Relaxed structures from a DFT study of WOI2 adsorbed on W(110)

They can include metastable forms and reference structures, such as a clean host or a free molecule. Learned potentials proposed many of the starting structures, and made any amorphous part.

A slab (I2OW65), relaxed in rev-vdW-DF2 with the first 32 atoms held:
68
Lattice="10.9878 0 0 -3.6626 10.3594 0 0 0 25" pbc="T T F"
W 0 0 6
W 2.747 0 6
W 5.494 0 6
W 8.241 0 6
W -0.916 2.59 6
W 1.831 2.59 6
W 4.578 2.59 6
W 7.325 2.59 6
W -1.831 5.18 6
W 0.916 5.18 6
W 3.663 5.18 6
W 6.41 5.18 6
W -2.747 7.769 6
W 0 7.769 6
W 2.747 7.769 6
W 5.494 7.769 6
W 0.916 1.295 8.243
W 3.663 1.295 8.243
W 6.41 1.295 8.243
W 9.156 1.295 8.243
W 0 3.885 8.243
W 2.747 3.885 8.243
W 5.494 3.885 8.243
W 8.241 3.885 8.243
W -0.916 6.475 8.243
W 1.831 6.475 8.243
W 4.578 6.475 8.243
W 7.325 6.475 8.243
W -1.831 9.064 8.243
W 0.916 9.064 8.243
W 3.663 9.064 8.243
W 6.41 9.064 8.243
W 2.721 0.02 10.506
W 10.979 0.003 10.492
W -0.902 2.577 10.481
W 1.827 2.597 10.498
W 4.587 2.579 10.499
W 7.322 2.573 10.473
W -1.824 5.181 10.495
W 0.925 5.212 10.46
W 3.67 5.177 10.486
W 6.416 5.177 10.494
W -2.737 7.765 10.504
W 0.006 7.785 10.477
W 2.751 7.769 10.496
W 5.508 7.759 10.491
W 4.545 10.337 10.453
W 1.816 10.358 10.484
W 9.14 1.259 12.632
W 5.497 3.895 12.643
W 1.828 6.465 12.643
W 6.411 9.043 12.642
W -1.847 9.083 12.65
W 0.914 9.065 12.646
W 3.666 9.052 12.628
W 3.661 1.303 12.66
W 6.403 1.308 12.729
W 0.047 3.917 12.665
W 2.758 3.89 12.651
W 8.275 3.883 12.654
W -0.889 6.49 12.689
W 4.578 6.463 12.664
W 7.289 6.481 12.707
W 0.944 1.284 12.897
W 10.05 2.515 14.647
O 0.583 1.513 14.884
I 8.721 5.574 15.059
I 7.34 1.818 15.45

A slab (I2OW65), relaxed in rev-vdW-DF2 with the first 32 atoms held:
68
Lattice="10.9878 0 0 -3.6626 10.3594 0 0 0 25" pbc="T T F"
W 0 0 6
W 2.747 0 6
W 5.494 0 6
W 8.241 0 6
W -0.916 2.59 6
W 1.831 2.59 6
W 4.578 2.59 6
W 7.325 2.59 6
W -1.831 5.18 6
W 0.916 5.18 6
W 3.663 5.18 6
W 6.41 5.18 6
W -2.747 7.769 6
W 0 7.769 6
W 2.747 7.769 6
W 5.494 7.769 6
W 0.916 1.295 8.243
W 3.663 1.295 8.243
W 6.41 1.295 8.243
W 9.156 1.295 8.243
W 0 3.885 8.243
W 2.747 3.885 8.243
W 5.494 3.885 8.243
W 8.241 3.885 8.243
W -0.916 6.475 8.243
W 1.831 6.475 8.243
W 4.578 6.475 8.243
W 7.325 6.475 8.243
W -1.831 9.064 8.243
W 0.916 9.064 8.243
W 3.663 9.064 8.243
W 6.41 9.064 8.243
W 7.296 2.552 10.444
W 2.719 0.001 10.489
W 10.976 0.011 10.493
W 1.828 2.59 10.494
W 4.569 2.587 10.491
W 10.058 2.588 10.487
W -1.822 5.193 10.484
W 0.922 5.196 10.484
W 3.672 5.179 10.492
W 6.415 5.189 10.483
W -2.743 7.765 10.512
W 0.012 7.791 10.472
W 2.756 7.766 10.488
W 5.509 7.759 10.496
W 1.819 10.358 10.504
W 4.566 10.351 10.482
W 8.181 3.851 12.601
W -1.843 9.117 12.648
W 0.924 9.056 12.634
W 6.411 9.068 12.643
W 0.954 1.302 12.694
W 3.636 1.301 12.688
W 6.456 1.26 12.666
W 9.14 1.284 12.698
W 0.025 3.902 12.739
W 2.732 3.926 12.655
W 5.452 3.91 12.68
W -0.879 6.484 12.693
W 1.843 6.481 12.654
W 4.609 6.476 12.667
W 3.662 9.057 12.655
W 7.321 6.5 12.798
O -2.301 6.657 14.352
W -1.652 4.804 14.544
I 5.12 2.212 14.983
I -0.515 2.181 15.137

A slab (I2OW65), relaxed in rev-vdW-DF2 with the first 32 atoms held:
68
Lattice="10.9878 0 0 -3.6626 10.3594 0 0 0 25" pbc="T T F"
W 0 0 6
W 2.747 0 6
W 5.494 0 6
W 8.241 0 6
W -0.916 2.59 6
W 1.831 2.59 6
W 4.578 2.59 6
W 7.325 2.59 6
W -1.831 5.18 6
W 0.916 5.18 6
W 3.663 5.18 6
W 6.41 5.18 6
W -2.747 7.769 6
W 0 7.769 6
W 2.747 7.769 6
W 5.494 7.769 6
W 0.916 1.295 8.243
W 3.663 1.295 8.243
W 6.41 1.295 8.243
W 9.156 1.295 8.243
W 0 3.885 8.243
W 2.747 3.885 8.243
W 5.494 3.885 8.243
W 8.241 3.885 8.243
W -0.916 6.475 8.243
W 1.831 6.475 8.243
W 4.578 6.475 8.243
W 7.325 6.475 8.243
W -1.831 9.064 8.243
W 0.916 9.064 8.243
W 3.663 9.064 8.243
W 6.41 9.064 8.243
W 2.747 0.009 10.503
W 10.976 0.009 10.479
W -0.911 2.591 10.473
W 1.82 2.603 10.487
W 4.566 2.578 10.478
W 7.316 2.562 10.478
W -1.819 5.199 10.51
W 0.919 5.199 10.494
W 3.674 5.178 10.504
W 6.421 5.175 10.477
W -2.721 7.792 10.467
W 0.014 7.767 10.5
W 2.759 7.758 10.498
W 5.493 7.761 10.489
W 1.834 10.348 10.495
W 4.568 10.348 10.482
W 3.653 1.303 12.64
W 8.246 3.808 12.632
W -1.832 9.105 12.621
W 0.941 1.287 12.658
W 6.413 1.25 12.678
W 9.185 1.254 12.681
W 0.027 3.873 12.693
W 2.716 3.897 12.657
W 5.478 3.907 12.702
W 1.829 6.468 12.668
W 4.601 6.464 12.738
W 7.306 6.571 12.658
W 0.911 9.028 12.651
W 3.667 9.038 12.658
W 6.397 9.099 12.652
W -0.957 6.442 12.782
O 8.56 6.296 14.341
W 7.106 4.921 14.564
I 9.625 2.952 15.043
I 5.58 2.52 15.247

A slab (I2OW65), relaxed in rev-vdW-DF2 with the first 32 atoms held:
68
Lattice="10.9878 0 0 -3.6626 10.3594 0 0 0 25" pbc="T T F"
W 0 0 6
W 2.747 0 6
W 5.494 0 6
W 8.241 0 6
W -0.916 2.59 6
W 1.831 2.59 6
W 4.578 2.59 6
W 7.325 2.59 6
W -1.831 5.18 6
W 0.916 5.18 6
W 3.663 5.18 6
W 6.41 5.18 6
W -2.747 7.769 6
W 0 7.769 6
W 2.747 7.769 6
W 5.494 7.769 6
W 0.916 1.295 8.243
W 3.663 1.295 8.243
W 6.41 1.295 8.243
W 9.156 1.295 8.243
W 0 3.885 8.243
W 2.747 3.885 8.243
W 5.494 3.885 8.243
W 8.241 3.885 8.243
W -0.916 6.475 8.243
W 1.831 6.475 8.243
W 4.578 6.475 8.243
W 7.325 6.475 8.243
W -1.831 9.064 8.243
W 0.916 9.064 8.243
W 3.663 9.064 8.243
W 6.41 9.064 8.243
W 2.732 0.009 10.499
W -0.908 2.61 10.488
W 1.825 2.59 10.495
W 4.597 2.571 10.504
W 7.327 2.564 10.486
W -1.811 5.209 10.456
W 0.918 5.192 10.489
W 3.666 5.174 10.485
W 6.409 5.181 10.491
W -2.743 7.768 10.495
W 0.01 7.781 10.485
W 2.747 7.762 10.495
W 5.502 7.763 10.488
W 1.818 10.352 10.48
W 4.551 10.352 10.48
W 7.324 10.355 10.477
W 2.764 3.885 12.645
W 8.229 3.933 12.627
W 0.912 9.066 12.645
W 3.659 9.056 12.629
W 9.168 1.233 12.655
W 0.937 1.272 12.726
W 3.663 1.299 12.659
W 0.029 3.866 12.687
W 5.477 3.913 12.652
W -0.896 6.468 12.677
W 1.828 6.463 12.653
W 4.579 6.462 12.666
W 7.273 6.517 12.703
W 6.417 9.049 12.655
W -1.843 9.08 12.652
W 6.39 1.281 12.858
W 8.237 2.459 14.684
O 6.633 1.553 14.85
I 8.625 5.654 15.059
I 0.074 2.496 15.284

A slab (I2OW65), relaxed in rev-vdW-DF2 with the first 32 atoms held:
68
Lattice="10.9878 0 0 -3.6626 10.3594 0 0 0 25" pbc="T T F"
W 0 0 6
W 2.747 0 6
W 5.494 0 6
W 8.241 0 6
W -0.916 2.59 6
W 1.831 2.59 6
W 4.578 2.59 6
W 7.325 2.59 6
W -1.831 5.18 6
W 0.916 5.18 6
W 3.663 5.18 6
W 6.41 5.18 6
W -2.747 7.769 6
W 0 7.769 6
W 2.747 7.769 6
W 5.494 7.769 6
W 0.916 1.295 8.243
W 3.663 1.295 8.243
W 6.41 1.295 8.243
W 9.156 1.295 8.243
W 0 3.885 8.243
W 2.747 3.885 8.243
W 5.494 3.885 8.243
W 8.241 3.885 8.243
W -0.916 6.475 8.243
W 1.831 6.475 8.243
W 4.578 6.475 8.243
W 7.325 6.475 8.243
W -1.831 9.064 8.243
W 0.916 9.064 8.243
W 3.663 9.064 8.243
W 6.41 9.064 8.243
W 0.001 0.015 10.474
W 5.497 0.003 10.491
W 8.259 0.018 10.47
W 1.836 2.586 10.487
W 4.581 2.592 10.492
W 7.321 2.603 10.489
W 10.069 2.595 10.493
W 0.891 5.157 10.455
W 3.662 5.171 10.477
W 6.393 5.195 10.509
W 9.144 5.192 10.486
W -0.005 7.761 10.495
W 2.75 7.765 10.485
W 5.489 7.777 10.523
W 8.233 7.771 10.5
W -0.909 10.356 10.488
W 9.129 1.288 12.637
W -0.006 3.871 12.623
W 1.862 6.356 12.595
W -1.88 9.129 12.624
W 0.906 1.302 12.656
W 3.656 1.275 12.667
W 6.387 1.318 12.665
W 2.766 3.862 12.654
W 5.481 3.896 12.66
W 8.244 3.9 12.654
W 7.42 6.441 12.687
W -0.89 6.527 12.722
W 0.87 9.096 12.743
W 3.626 9.108 12.697
W 6.386 9.104 12.708
W 4.521 6.505 12.814
O 0.658 7.369 14.028
W 2.584 7.814 14.592
I 6.263 7.386 14.996
I 3.129 8.348 17.125
